Relaxed structures: amorphous SiO2/HfO2 with an oxide layer of 50% Nd and 50% Ra

Each slab has the added oxide between SiO2 below and HfO2 above. Learned potentials melted, quenched and relaxed it. DFT then relaxed only its middle, for up to 12 steps.

A slab (Hf24Nd4O106Ra4Si24), relaxed in r2SCAN:
162
Lattice="10.5 0 0 0 10.5 0 0 0 30" pbc="T T F"
O 2.996 5.014 5.197
O 5.246 6.572 5.538
O 5.366 3.873 5.598
Si 4.455 5.193 5.9
O 7.318 8.254 6.132
O 0.257 4.085 6.161
O 7.016 1.911 6.337
Si 1.819 4.564 6.264
O 10.146 8.079 6.486
Si 5.887 7.631 6.622
O 3.101 0.407 6.718
O 2.465 3.141 6.786
Si 5.922 2.995 6.858
O 1.563 6.036 6.928
O 4.772 8.794 6.875
Si 8.675 8.676 6.97
O 8.685 10.321 7.019
O 2.119 8.527 7.304
Si 8.118 1.306 7.371
Si 0.922 7.451 7.367
Si 3.167 1.871 7.466
O 9.255 2.443 7.482
Si 3.418 9.474 7.451
O 4.739 2.2 7.614
Si 10.026 3.853 7.615
O 4.248 5.209 7.558
O 6.521 4.073 7.949
O 9.201 5.213 8.015
O 6.17 6.789 7.996
O 8.483 7.932 8.396
Si 5.619 5.339 8.468
O 7.323 1.287 8.785
O 0.644 3.569 8.769
O 2.486 1.594 8.921
Si 9.276 6.598 8.914
O 0.328 7.123 8.861
O 3.622 9.763 9.054
Si 2.807 0.345 9.909
O 5.509 5.335 10.07
Si 7.846 0.796 10.245
O 8.507 6.316 10.307
O 9.474 0.903 10.371
Si 0.734 3.732 10.404
O 1.357 10.319 10.383
O 3.475 6.96 10.484
O 1.988 4.723 10.623
O 7.407 9.811 10.584
Si 4.859 6.366 11.129
O 3.722 0.691 11.179
Si 0.345 0.787 11.226
O 0.961 2.337 11.218
O 10.003 4.458 11.201
O 7.238 1.875 11.323
Si 2.456 6.046 11.394
Si 8.941 5.582 11.713
O 5.779 7.282 11.987
O 3.882 5.42 12.205
Nd 7.571 8.511 12.311
O 4.414 2.873 12.407
O 1.551 6.8 12.394
O 7.709 4.84 12.464
Si 4.141 1.276 12.604
O 9.305 6.882 12.597
O 0.338 0.236 12.724
Si 7.023 1.463 12.86
O 5.604 0.675 13.059
O 8.092 0.316 13.264
Si 4.125 4.168 13.329
Nd 0.405 8.345 13.592
O 3.203 0.927 13.834
O 7.186 2.697 13.878
Si 7.118 4.345 13.917
O 5.508 4.686 14
O 2.862 4.009 14.255
Nd 1.194 1.967 14.528
O 8.643 8.755 14.52
Si 8.429 10.355 14.863
O 7.863 4.878 15.195
O 9.791 0.559 15.358
O 0.957 7.631 15.521
O 7.109 0.142 15.717
Nd 4.678 0.731 15.995
O 0.717 3.456 16.217
O 2.244 1.228 16.352
Ra 2.349 5.685 16.469
Ra 7.976 7.047 16.648
Ra 8.296 2.583 17.025
O 5.557 2.318 17.24
Ra 0.946 9.44 17.441
O 4.532 9.564 17.393
Hf 1.474 2.519 17.816
O 0.023 1.377 18.326
O 3.171 1.813 18.75
O 1.335 4.363 18.815
O 6.473 7.562 18.841
O 6.453 4.416 18.88
O 1.37 7.295 18.943
O 9.201 7.446 18.946
O 9.108 4.466 18.983
Hf 5.1 2.719 19.108
O 3.905 4.416 19.12
O 3.935 7.443 19.085
Hf 5.109 9.119 19.211
O 8.281 0.721 19.262
Hf 10.471 5.888 19.517
Hf 5.304 5.935 19.593
O 5.219 0.662 19.763
O 1.343 10.161 20.106
Hf 10.165 0.888 20.265
Hf 7.872 4.224 20.539
Hf 7.971 7.763 20.53
Hf 2.935 0.82 20.558
O 1.357 2.271 20.626
O 6.553 2.648 20.627
Hf 2.45 4.083 20.613
Hf 2.542 7.514 20.566
O 6.561 9.236 20.739
Hf 7.128 0.696 20.791
O 6.752 6.011 20.927
O 3.732 9.335 20.903
O 1.374 5.817 21.014
O 9.132 2.452 21.135
O 3.906 2.615 21.132
O 3.905 5.985 21.128
O 9.219 6.002 21.122
O 9.188 9.605 21.104
O 2.706 0.749 22.749
O 7.957 0.75 22.738
O 2.707 4.228 22.747
O 7.958 4.227 22.739
O 2.72 7.738 22.744
O 7.97 7.738 22.734
O 5.235 0.74 22.944
O 10.487 0.74 22.944
O 5.236 4.233 22.943
O 10.487 4.233 22.945
O 5.246 7.737 22.932
O 10.498 7.736 22.935
Hf 4.119 2.487 23.235
Hf 9.37 2.486 23.228
Hf 4.131 5.986 23.226
Hf 9.383 5.984 23.221
Hf 4.13 9.488 23.227
Hf 9.383 9.487 23.22
Hf 1.461 0.738 24.335
Hf 6.714 0.739 24.327
Hf 1.462 4.233 24.334
Hf 6.714 4.233 24.327
Hf 1.468 7.735 24.328
Hf 6.72 7.736 24.319
O 2.757 2.489 24.716
O 8.007 2.488 24.707
O 2.765 5.986 24.698
O 5.575 5.991 24.748
O 8.015 5.985 24.69
O 2.764 9.489 24.7
O 5.576 9.484 24.75
O 8.016 9.49 24.689
O 0.313 2.486 24.758
O 5.566 2.488 24.756
O 0.324 5.989 24.752
O 0.323 9.483 24.751

A slab (Hf24Nd4O106Ra4Si24), relaxed in r2SCAN:
162
Lattice="10.5 0 0 0 10.5 0 0 0 30" pbc="T T F"
O 10.183 8.895 5.296
O 0.717 1.18 5.519
O 10.373 3.712 5.645
O 9.416 6.224 5.567
O 7.665 4.291 5.916
O 4.187 0.811 6.014
Si 0.645 10.102 5.991
O 5.076 3.48 6.059
Si 9.2 7.764 6.062
O 7.568 8.087 6.116
O 2.205 9.547 6.147
O 2.51 2.918 6.196
Si 9.216 4.729 6.221
Si 0.905 2.618 6.322
O 4.89 8.663 6.469
Si 3.995 2.358 6.588
O 5.842 6.102 6.626
Si 6.223 4.49 6.664
Si 3.746 9.859 6.687
Si 6.169 7.696 6.925
O 10.27 10.38 7.324
O 9.73 7.758 7.597
O 0.59 2.769 7.942
O 9.373 4.705 7.851
O 4.166 2.169 8.208
O 6.368 3.982 8.192
Si 9.988 9.17 8.338
O 3.679 10.112 8.307
O 6.127 0.39 8.489
O 6.428 7.874 8.548
Si 10.389 3.931 8.863
Si 4.596 0.791 8.97
O 0.977 9.071 8.958
O 8.571 9.499 9.015
O 0.921 5.067 9.313
Si 7.472 0.121 9.435
O 8.053 1.628 9.518
O 3.585 7.85 9.467
Si 5.971 4.395 9.726
O 5.396 5.882 9.688
Si 5.199 7.474 9.652
Si 2.111 8.485 9.995
O 9.819 3.313 10.218
O 7.369 4.1 10.487
O 4.619 0.778 10.594
Si 8.343 2.801 10.581
O 4.85 3.675 10.723
Si 1.383 5.721 10.694
O 1.233 7.302 10.683
O 2.949 5.411 10.787
O 7.231 10.115 10.943
O 5.687 8.064 11.047
O 2.329 9.583 11.152
Si 3.851 4.481 11.729
Si 6.757 8.894 11.935
O 0.588 5.153 12.009
O 8.281 2.249 12.078
Si 4.938 0.645 12.192
O 2.743 3.684 12.658
O 7.779 7.979 12.731
O 5.676 1.959 12.791
O 4.595 5.522 12.774
Si 2.615 9.47 12.773
O 3.543 8.099 12.881
O 5.831 9.899 12.873
O 3.567 0.331 13.006
Si 7.203 2.511 13.288
Si 1.508 4.612 13.303
O 7.102 4.084 13.606
Si 3.718 6.68 13.613
Nd 8.802 5.957 13.735
O 2.232 5.998 13.815
O 1.451 9.435 13.814
O 0.449 4.035 14.326
O 7.634 1.583 14.499
Ra 9.627 10.147 14.862
O 4.413 6.796 15.037
O 9.713 7.409 15.149
Nd 5.515 0.417 15.287
Nd 5.507 4.736 15.33
O 7.954 5.437 15.822
O 5.21 2.486 15.987
O 3.147 3.954 16.134
Ra 2.108 7.769 16.39
Nd 1.018 3.331 16.578
O 7.299 10.494 16.601
O 3.956 10.057 16.68
O 0.433 1.021 16.94
Hf 9.072 6.718 16.917
O 0.367 5.577 17.077
Ra 7.78 2.679 17.181
O 5.519 4.583 17.626
O 7.408 7.683 17.565
Hf 4.091 3.238 17.748
O 9.764 8.997 17.684
Hf 7.772 9.524 18.214
Hf 3.958 0.017 18.545
O 5.406 1.733 18.54
O 2.758 1.656 18.613
O 10.013 3.439 18.551
Hf 0.349 0.003 18.668
O 2.256 4.025 18.677
O 2.229 9.482 18.848
O 5.76 9.633 18.895
O 8.992 0.808 19.046
O 9.379 6.319 18.962
O 2.165 6.733 18.981
Hf 0.673 5.277 19.179
Ra 5.847 6.293 19.425
O 7.578 3.224 20.059
Hf 9.479 2.517 20.246
O 7.642 8.721 20.245
Hf 2.281 2.712 20.346
O 4.223 3.464 20.342
O 0.202 8.961 20.302
Hf 5.886 2.246 20.442
Hf 2.046 8.054 20.397
O 0.725 1.229 20.527
Hf 9.215 7.497 20.567
O 4.105 8.336 20.619
O 0.63 3.816 20.75
O 4.384 0.634 20.902
Hf 5.825 9.418 20.883
O 7.133 0.704 21.046
O 0.598 6.466 20.986
O 7.747 6.204 21.105
O 2.334 2.286 22.609
O 5.834 2.283 22.61
O 9.34 2.288 22.611
O 2.333 7.535 22.608
O 5.837 7.532 22.605
O 9.345 7.537 22.608
O 2.331 5.008 22.806
O 5.833 5.005 22.802
O 9.334 5.008 22.802
O 2.335 10.258 22.809
O 5.834 10.255 22.803
O 9.336 10.258 22.808
Hf 0.585 0.873 23.095
Hf 4.084 0.872 23.094
Hf 7.584 0.87 23.095
Hf 0.583 6.125 23.092
Hf 4.082 6.12 23.088
Hf 7.583 6.12 23.09
Hf 2.33 3.535 24.195
Hf 5.831 3.534 24.194
Hf 9.334 3.537 24.195
Hf 2.335 8.784 24.194
Hf 5.834 8.782 24.192
Hf 9.337 8.786 24.196
O 0.584 2.243 24.567
O 4.082 2.238 24.567
O 7.58 2.239 24.566
O 0.58 4.685 24.621
O 4.082 4.68 24.616
O 7.582 4.681 24.617
O 0.584 7.491 24.568
O 4.085 7.487 24.561
O 7.585 7.489 24.561
O 0.586 9.934 24.624
O 4.086 9.928 24.619
O 7.582 9.93 24.62

A slab (Hf24Nd4O106Ra4Si24), relaxed in r2SCAN:
162
Lattice="10.5 0 0 0 10.5 0 0 0 30" pbc="T T F"
O 1.71 0.561 5.339
O 2.025 3.406 5.466
O 2.77 6.049 5.728
O 9.518 6.581 5.718
O 8.828 3.955 5.777
O 4.935 7.755 5.841
O 2.35 8.626 5.846
O 10.242 9.147 5.812
Si 1.447 2 6.059
O 10.325 1.927 6.182
Si 1.227 9.735 6.182
O 7.623 1.511 6.287
Si 3.375 7.465 6.297
Si 2.111 4.739 6.442
O 7.717 8.217 6.393
Si 9.323 7.994 6.5
Si 8.882 2.516 6.554
Si 9.522 5.212 6.561
Si 6.15 8.318 6.813
O 0.576 4.932 6.941
O 5.924 9.937 6.905
Si 6.875 0.625 7.453
O 2.175 1.933 7.517
O 3.033 4.495 7.738
O 1.116 10.161 7.771
O 8.635 5.38 7.928
O 3.365 7.484 7.922
O 9.944 7.774 8.007
O 8.842 2.826 8.152
O 5.944 7.46 8.193
O 8.086 10.448 8.298
O 5.98 1.523 8.445
Si 1.67 0.915 8.669
Si 8.258 4.146 8.904
Si 4.543 7.228 9.011
O 6.67 3.954 9.127
O 0.173 1.35 9.324
Si 3.365 4.468 9.297
Si 9.212 0.479 9.452
O 4.219 3.126 9.476
Si 5.727 2.639 9.582
Si 9.476 7.926 9.572
O 4.354 5.752 9.659
O 2.59 0.568 9.933
O 9.686 9.523 9.891
O 8.104 7.266 10.036
O 2.059 4.364 10.166
O 4.588 8.325 10.171
O 8.993 4.354 10.323
O 8.483 1.321 10.637
O 0.09 7.437 10.702
O 5.895 2.184 11.102
Nd 0.472 3.481 11.354
Si 2.502 0.098 11.505
Nd 7.489 5.693 11.512
Si 4.867 8.691 11.728
O 1.279 9.593 11.804
O 3.917 9.996 11.943
Si 0.117 8.476 11.971
O 6.458 9.003 11.968
Si 8.507 1.699 12.243
O 2.22 1.445 12.398
O 9.157 9.089 12.361
O 7.816 3.146 12.602
O 4.437 7.477 12.647
O 10.005 1.818 12.778
O 1.178 5.024 12.864
Hf 5.667 2.757 13.03
O 5.907 4.812 13.027
Si 7.677 9.415 12.988
O 7.634 0.577 13.078
O 3.638 3.47 13.159
O 9.056 5.585 13.293
O 0.503 7.552 13.253
Si 0.137 6.002 13.593
Si 3.03 2.059 13.701
Nd 3.785 5.722 13.75
O 4.418 1.294 13.967
O 7.581 8.73 14.407
Hf 7.791 4.333 14.655
O 6.568 2.802 14.828
O 2.051 2.201 15.007
O 0.418 5.839 15.151
Ra 9.855 0.994 15.571
O 6.764 5.641 15.651
O 4.201 6.348 15.86
O 8.873 3.691 16.148
O 4.09 3.761 16.499
Ra 5.478 1.005 16.566
Nd 7.537 8.028 16.592
Si 0.615 6.262 16.696
Hf 2.325 3.188 16.778
O 7.938 10.388 16.835
O 1.71 7.434 16.865
O 5.368 8.738 17.059
Hf 5.507 5.132 17.213
O 1.318 4.851 17.282
O 9.688 6.699 17.284
Hf 3.706 7.708 17.275
O 6.303 3.405 18.011
Hf 8.274 3.968 18.131
O 2.548 1.907 18.198
O 7.331 5.854 18.158
O 10.43 10.098 18.198
O 9.31 2.111 18.488
O 4.421 6.306 18.488
Hf 8.469 0.115 18.781
O 2.987 8.862 18.864
O 6.489 0.803 19.045
O 8.06 8.589 18.975
O 9.72 4.733 19.334
Hf 8.999 6.754 19.45
Hf 1.163 9.329 19.453
Ra 2.157 5.513 19.778
O 0.365 7.571 19.887
O 4.246 3.351 20.074
Hf 6.01 2.347 20.21
O 7.736 3.405 20.232
Ra 5.585 8.787 20.169
Hf 2.766 1.954 20.277
Hf 9.649 2.71 20.44
O 1.165 3.164 20.485
O 1.339 0.405 20.715
O 8.522 0.857 20.747
O 4.509 0.859 20.848
O 7.989 6.235 20.933
O 2.82 2.09 22.473
O 6.321 2.098 22.478
O 9.814 2.094 22.467
O 2.829 7.339 22.468
O 6.336 7.346 22.472
O 9.819 7.34 22.463
O 2.826 4.812 22.669
O 6.325 4.818 22.675
O 9.824 4.812 22.664
O 2.828 10.063 22.66
O 6.326 10.067 22.667
O 9.822 10.067 22.657
Hf 1.073 0.679 22.946
Hf 1.075 5.925 22.95
Hf 4.576 0.682 22.958
Hf 8.073 0.686 22.952
Hf 4.576 5.93 22.957
Hf 8.078 5.933 22.954
Hf 9.826 8.594 24.047
Hf 2.821 3.341 24.06
Hf 6.323 3.348 24.064
Hf 9.821 3.342 24.056
Hf 2.827 8.593 24.051
Hf 6.331 8.595 24.056
O 1.066 2.045 24.421
O 4.569 2.048 24.434
O 8.074 2.052 24.43
O 1.075 7.297 24.416
O 4.581 7.298 24.427
O 8.085 7.302 24.429
O 1.073 4.488 24.484
O 4.57 4.491 24.488
O 8.075 4.496 24.485
O 1.077 9.739 24.471
O 4.576 9.739 24.48
O 8.079 9.745 24.478

A slab (Hf24Nd4O106Ra4Si24), relaxed in r2SCAN:
162
Lattice="10.5 0 0 0 10.5 0 0 0 30" pbc="T T F"
O 8.546 9.016 5.242
O 9.991 1.163 5.439
O 8.214 6.169 5.472
O 1.482 3.083 5.868
O 9.409 3.753 5.885
Si 7.879 7.685 6.006
Si 9.007 10.452 5.994
O 6.736 4.058 6.068
O 7.59 0.715 6.211
Si 10.462 2.546 6.228
O 2.165 5.665 6.151
O 6.249 7.796 6.161
Si 8.198 4.75 6.315
O 4.088 3.887 6.488
O 3.49 7.952 6.455
Si 2.477 4.132 6.636
O 5.176 10.099 6.677
Si 4.969 8.501 6.899
Si 2.273 7.023 7.049
Si 5.566 3.624 7.116
O 0.841 7.789 7.098
Si 6.334 0.602 7.229
O 9.816 9.944 7.319
O 5.664 2.043 7.429
O 8.616 7.689 7.443
O 10.492 2.224 7.811
Si 10.016 8.405 7.82
O 8.33 4.993 7.932
O 2.137 4.033 8.22
O 5.89 4.426 8.515
O 4.992 8.235 8.488
O 6.987 0.029 8.594
O 2.608 6.528 8.574
Si 7.31 4.896 9.196
Si 0.212 1.939 9.395
Si 2.27 5.182 9.394
O 10.003 8.082 9.405
O 3.078 9.613 9.487
O 0.889 0.486 9.654
O 7.605 6.379 9.861
Si 4.261 8.547 9.918
O 9.331 2.021 10.25
O 1.119 2.975 10.234
O 0.933 5.66 10.2
Si 8.703 7.487 10.249
Si 6.834 10.065 10.181
O 7.493 3.808 10.328
Si 2.322 0.15 10.449
O 3.262 4.378 10.417
O 3.198 1.544 10.605
O 7.981 8.907 10.592
O 5.41 9.503 10.605
O 3.819 7.432 10.92
Si 2.574 2.994 10.968
O 7.122 0.759 11.205
Si 8.666 3.164 11.215
O 9.659 4.353 11.606
Si 0.105 5.625 11.578
O 9.606 6.97 11.554
O 1.896 10.025 11.857
Nd 10.207 9.507 12.127
O 2.397 3.189 12.541
O 8.065 2.631 12.591
Si 7.481 1.107 12.769
O 1.123 5.522 12.844
O 8.692 0.162 13.289
Ra 3.143 7.663 13.396
Si 1.647 4.149 13.671
O 6.39 1.083 13.905
O 0.224 8.477 13.912
O 0.517 3.266 14.373
O 5.157 6.551 14.556
O 2.739 4.332 14.84
Ra 5.48 3.554 14.986
O 8.403 7.612 15.037
Si 9.997 7.9 15.278
Nd 7.776 0.049 15.633
Hf 1.868 2.368 15.781
O 0.45 6.753 15.825
Hf 6.476 7.125 15.812
O 3.602 1.508 15.899
O 0.512 0.931 15.974
O 6.059 9.225 16.015
O 9.864 9.217 16.325
O 7.079 5.241 16.443
O 7 1.937 16.654
Ra 9.668 4.741 16.86
Si 0.539 10.169 16.984
O 1.997 9.458 17.092
Nd 4.282 10.193 17.238
O 1.465 3.165 17.448
Ra 2.662 6.29 17.526
O 5.526 6.96 17.567
Hf 6.782 2.364 18.547
Hf 6.766 5.722 18.508
O 8.39 6.803 18.489
O 0.133 10.497 18.528
O 5.576 3.946 18.751
O 5.413 0.719 18.924
O 8.151 3.849 18.975
O 3.704 8.441 18.966
O 2.679 0.878 19.133
O 0.964 7.595 19.073
O 8.088 0.854 19.21
O 3.167 4.351 19.245
Hf 1.775 3.001 19.445
Hf 1.815 9.299 19.429
O 0.382 4.541 19.532
O 5.737 6.135 20.273
Nd 9.578 7.58 20.326
Hf 9.821 0.588 20.545
Hf 4.051 0.78 20.596
Hf 4.549 4.336 20.63
O 0.339 2.267 20.666
Hf 9.366 3.963 20.652
Hf 4.523 7.742 20.711
Hf 6.895 0.491 20.812
O 5.718 2.203 20.818
O 5.601 9.517 20.909
O 0.482 9.558 20.891
O 3.15 2.566 21.117
O 8.56 5.715 21.2
O 3.402 6.027 21.207
O 3.089 9.462 21.164
O 8.369 9.613 21.175
O 8.365 2.184 21.264
O 4.417 0.655 22.82
O 9.669 0.658 22.829
O 4.416 4.159 22.822
O 9.666 4.161 22.829
O 4.418 7.658 22.82
O 9.669 7.657 22.827
O 1.89 0.663 23.02
O 7.142 0.665 23.019
O 1.888 4.162 23.017
O 7.141 4.164 23.02
O 1.891 7.662 23.019
O 7.142 7.664 23.021
Hf 3.004 2.413 23.304
Hf 8.256 2.413 23.311
Hf 3.005 5.912 23.305
Hf 8.256 5.913 23.314
Hf 3.006 9.412 23.305
Hf 8.257 9.413 23.312
Hf 0.421 0.662 24.412
Hf 5.669 0.661 24.405
Hf 0.421 4.162 24.411
Hf 5.669 4.162 24.406
Hf 0.421 7.661 24.411
Hf 5.669 7.662 24.407
O 1.567 2.413 24.833
O 4.374 2.41 24.775
O 6.815 2.413 24.833
O 9.626 2.413 24.785
O 1.569 5.911 24.831
O 4.376 5.913 24.776
O 6.816 5.912 24.834
O 9.627 5.914 24.787
O 1.568 9.413 24.832
O 4.376 9.41 24.778
O 6.816 9.415 24.833
O 9.628 9.409 24.786

A slab (Hf24Nd4O106Ra4Si24), relaxed in r2SCAN:
162
Lattice="10.5 0 0 0 10.5 0 0 0 30" pbc="T T F"
O 1.194 2.421 5.326
O 9.444 0.815 5.686
O 1.853 4.984 5.709
O 3.773 2.955 5.751
O 1.628 7.661 5.804
Si 2.246 3.444 6.044
O 3.962 6.274 6.03
O 5.391 8.342 5.96
O 7.312 9.922 5.985
O 5.031 0.62 6.1
Si 0.433 1.247 6.148
O 1.341 10.381 6.105
O 9.752 8.802 6.274
Si 2.404 6.354 6.399
O 6.418 5.698 6.531
Si 0.856 8.887 6.542
Si 8.786 10.09 6.537
Si 5.823 9.786 6.574
Si 4.861 2.137 6.658
O 6.269 3.005 6.67
Si 5.295 6.881 6.674
Si 6.443 4.4 7.523
O 2.088 3.343 7.643
O 0.125 1.775 7.651
O 2.34 6.485 8.028
O 1.108 8.76 8.14
O 4.353 1.982 8.21
O 5.719 9.681 8.202
O 8.699 10.322 8.153
O 5.27 7.155 8.276
O 5.158 4.375 8.519
Si 0.986 2.712 8.631
O 7.704 4.504 8.554
Si 1.553 7.498 9.041
Si 5.941 8.342 9.131
O 0.121 3.906 9.279
Si 4.657 3.074 9.375
O 0.286 6.635 9.546
O 7.501 8.264 9.455
Si 8.501 9.609 9.599
O 1.577 1.886 9.87
Si 7.911 4.456 10.168
Si 0.279 5.189 10.238
O 7.603 0.287 10.344
O 5.763 2.28 10.252
O 2.473 7.858 10.303
O 9.691 9.017 10.42
O 3.153 10.392 10.352
O 3.589 3.567 10.47
O 5.048 8.542 10.455
O 8.165 2.923 10.714
O 9.219 5.229 10.831
Si 7.1 1.694 10.88
O 6.667 5.162 10.895
Si 3.541 8.917 10.917
Si 2.096 0.919 11.059
O 1.619 5.069 11.117
O 0.828 0.142 11.668
Si 3.069 4.523 11.689
O 4.25 5.695 11.835
O 2.849 1.581 12.326
Si 5.854 5.63 12.258
Nd 9.193 7.725 12.276
O 6.831 1.501 12.498
O 6.459 7.159 12.523
O 3.483 8.961 12.521
O 8.909 10.346 12.715
Si 0.039 0.051 13.077
O 2.748 4.128 13.21
O 10.394 6.251 13.211
Si 7.571 0.354 13.436
O 6.445 9.666 13.358
Nd 4.329 0.355 13.47
O 6.228 4.725 13.487
Ra 8.758 4.05 13.557
O 0.127 1.476 13.824
O 0.311 9.096 13.781
Si 6.482 8.071 13.923
Ra 2.427 6.903 14.002
O 7.996 7.934 14.462
Nd 1.862 2.617 14.721
O 7.75 0.991 14.874
O 5.259 7.842 14.891
O 3.301 1.039 15.255
O 9.444 3.014 15.909
O 9.32 6.048 15.97
Nd 9.988 8.303 15.95
O 0.163 0.071 16.218
Hf 9.079 1.071 16.425
O 1.564 7.204 16.574
O 1.502 3.795 16.804
Hf 9.997 4.589 16.93
Ra 6.691 6.753 17.102
O 8.165 9.776 17.099
Ra 2.396 10.327 17.579
O 8.5 1.683 18.347
O 8.487 4.633 18.292
O 0.181 8.399 18.423
O 5.792 4.655 18.508
Hf 1.675 6.946 18.534
O 5.888 8.857 18.532
O 5.949 1.546 18.632
O 0.745 1.808 18.613
O 0.411 5.194 18.697
Hf 7.164 10.376 18.737
Hf 1.782 3.556 18.869
Hf 7.198 3.247 19.03
O 3.21 8.057 18.959
O 2.924 5.36 19.164
O 3.515 2.942 19.613
O 8.665 10.212 20.023
O 3.546 10.438 19.983
Hf 9.971 1.505 20.118
Hf 4.652 4.964 20.077
O 8.616 6.923 20.08
Hf 4.686 8.683 20.117
Hf 9.573 5.202 20.245
Hf 9.862 8.544 20.225
Hf 4.676 1.46 20.261
O 8.616 3.298 20.469
O 0.699 3.389 20.635
O 5.43 6.775 20.556
O 0.685 6.869 20.634
O 5.905 3.318 20.696
O 0.568 10.346 20.692
O 6.034 10.333 20.678
O 4.727 1.582 22.309
O 9.977 1.583 22.308
O 4.726 5.085 22.308
O 9.976 5.085 22.306
O 4.726 8.583 22.307
O 9.976 8.586 22.306
O 2.005 1.576 22.504
O 7.255 1.578 22.505
O 2.005 5.075 22.503
O 7.255 5.076 22.506
O 2.005 8.576 22.503
O 7.255 8.576 22.503
Hf 0.892 3.326 22.792
Hf 6.142 3.328 22.793
Hf 0.892 6.827 22.79
Hf 6.142 6.827 22.792
Hf 0.891 10.327 22.792
Hf 6.141 10.326 22.791
Hf 3.478 1.575 23.894
Hf 8.729 1.577 23.893
Hf 3.477 5.076 23.893
Hf 8.728 5.076 23.892
Hf 3.478 8.575 23.892
Hf 8.728 8.576 23.892
O 2.332 3.325 24.318
O 4.772 3.33 24.265
O 7.582 3.326 24.32
O 10.023 3.332 24.262
O 2.332 6.825 24.316
O 4.773 6.831 24.265
O 7.583 6.826 24.317
O 10.024 6.831 24.262
O 2.333 10.325 24.318
O 4.773 10.328 24.264
O 7.583 10.326 24.316
O 10.023 10.331 24.265

A slab (Hf24Nd4O106Ra4Si24), relaxed in r2SCAN:
162
Lattice="10.5 0 0 0 10.5 0 0 0 30" pbc="T T F"
O 4.05 3.231 5.356
O 6.595 4.036 5.429
O 1.349 4.02 5.609
O 7.47 6.649 5.62
O 6.12 1.372 5.766
O 3.249 5.728 5.839
O 5.039 7.69 5.775
Si 5.555 2.891 5.941
O 9.084 4.483 6.028
O 6.96 9.418 5.976
Si 2.902 4.169 6.089
Si 7.578 5.099 6.193
Si 6.583 7.89 6.256
O 8.576 0.774 6.448
Si 0.034 3.964 6.593
Si 3.808 7.034 6.603
Si 7.029 0.372 6.702
O 2.605 8.134 6.713
O 0.534 10.145 6.945
O 0.008 2.388 6.981
Si 9.966 0.881 7.258
O 5.448 2.96 7.548
Si 1.488 8.949 7.599
O 2.979 3.756 7.68
O 6.995 5.216 7.729
O 0.316 5.029 7.785
O 6.71 7.757 7.88
O 4.504 6.445 7.977
O 0.514 7.755 8.155
O 6.599 0.377 8.327
Si 6.077 6.374 8.447
Si 4.164 3.02 8.505
O 2.411 9.719 8.685
O 9.461 0.794 8.787
Si 0.559 6.25 8.796
O 3.743 1.508 8.913
Si 2.665 0.534 9.606
O 1.927 6.049 9.629
O 9.537 6.426 9.581
Si 6.972 10.088 9.783
O 1.3 1.381 9.882
O 4.442 3.849 9.863
O 6.719 6.474 9.917
O 8.053 8.818 9.893
Si 10.215 1.204 10.169
Si 8.221 7.193 10.179
O 5.583 9.444 10.332
O 9.387 2.54 10.591
O 6.748 3.227 10.746
O 7.415 0.744 10.877
O 3.637 7.801 10.925
Si 2.275 6.897 11.013
O 3.28 10.485 11.007
Si 7.916 2.265 11.247
O 9.998 0.134 11.348
Si 5.255 3.673 11.276
O 0.945 7.76 11.261
Si 4.297 9.238 11.28
O 5.532 5.194 11.839
O 8.175 6.75 11.768
O 2.224 5.935 12.324
O 4.539 2.791 12.402
Si 6.804 6.068 12.422
O 8.165 2.619 12.846
Si 10.348 10.16 12.847
Hf 0.335 6.706 12.912
O 4.663 9.444 12.876
O 9.961 4.86 13.095
O 5.98 7.262 13.089
O 9.968 8.568 13.166
O 1.404 10.3 13.227
O 7.397 5.047 13.521
Si 8.685 4.051 13.646
Nd 3.315 1.091 13.895
Si 5.576 8.564 13.982
O 9.598 0.292 14.166
Ra 4.028 5.088 14.372
O 6.893 9.316 14.492
O 1.096 7.158 14.673
Nd 7.314 1.089 14.847
O 8.843 3.541 15.147
Hf 0.435 9.059 15.104
O 4.745 7.977 15.222
O 4.956 0.743 15.408
O 2.969 2.697 15.45
O 5.793 3.377 15.649
O 1.904 10.09 15.889
O 9.618 8.5 16.351
O 7.656 5.784 16.487
Nd 7.34 7.996 16.622
Hf 7.447 3.844 16.738
O 8.06 1.776 16.789
Hf 4.444 2.332 16.903
Ra 0.522 1.802 16.98
Nd 3.719 9.127 17.028
Ra 0.048 6.008 17.121
O 7.358 10.094 17.949
O 4.146 0.669 18.028
O 2.332 7.668 18.11
O 6.09 2.871 18.18
O 3.366 3.52 18.239
O 5.456 8.101 18.282
O 8.489 3.783 18.483
O 0.615 3.965 18.734
Hf 7.574 1.493 18.827
O 8.104 7.603 18.799
O 9.556 0.927 19.006
O 1.905 0.649 19.34
Hf 6.689 9.106 19.465
O 0.406 6.404 19.73
O 5.978 0.458 19.943
Hf 2.244 3.774 19.863
Hf 2.066 7.57 20.011
Hf 3.853 0.557 20.067
Ra 5.795 4.799 20.121
Hf 9.563 3.861 20.201
Hf 9.375 7.53 20.316
Hf 0.288 0.53 20.44
O 0.484 8.92 20.355
O 2.893 5.646 20.581
O 8.174 2.449 20.692
O 3.273 9.197 20.679
O 3.394 2.355 20.79
O 0.633 2.568 20.77
O 8.494 5.639 20.774
O 8.238 9.216 20.818
O 4.449 0.512 22.41
O 9.698 0.513 22.403
O 4.447 4.008 22.411
O 9.696 4.01 22.405
O 4.444 7.506 22.404
O 9.694 7.508 22.399
O 1.919 0.511 22.604
O 7.167 0.508 22.601
O 1.917 4.009 22.605
O 7.166 4.007 22.603
O 1.913 7.509 22.593
O 7.164 7.508 22.593
Hf 3.033 2.261 22.895
Hf 8.282 2.258 22.888
Hf 3.03 5.761 22.888
Hf 8.28 5.759 22.882
Hf 3.03 9.258 22.886
Hf 8.28 9.258 22.88
Hf 0.444 0.508 23.991
Hf 5.695 0.506 23.995
Hf 0.442 4.009 23.993
Hf 5.694 4.007 23.996
Hf 0.442 7.508 23.985
Hf 5.694 7.506 23.988
O 1.587 2.259 24.418
O 4.396 2.261 24.374
O 6.839 2.255 24.414
O 9.645 2.261 24.365
O 1.586 5.762 24.412
O 4.395 5.762 24.366
O 6.838 5.759 24.41
O 9.643 5.764 24.361
O 1.588 9.256 24.41
O 4.397 9.257 24.36
O 6.84 9.254 24.41
O 9.646 9.26 24.356
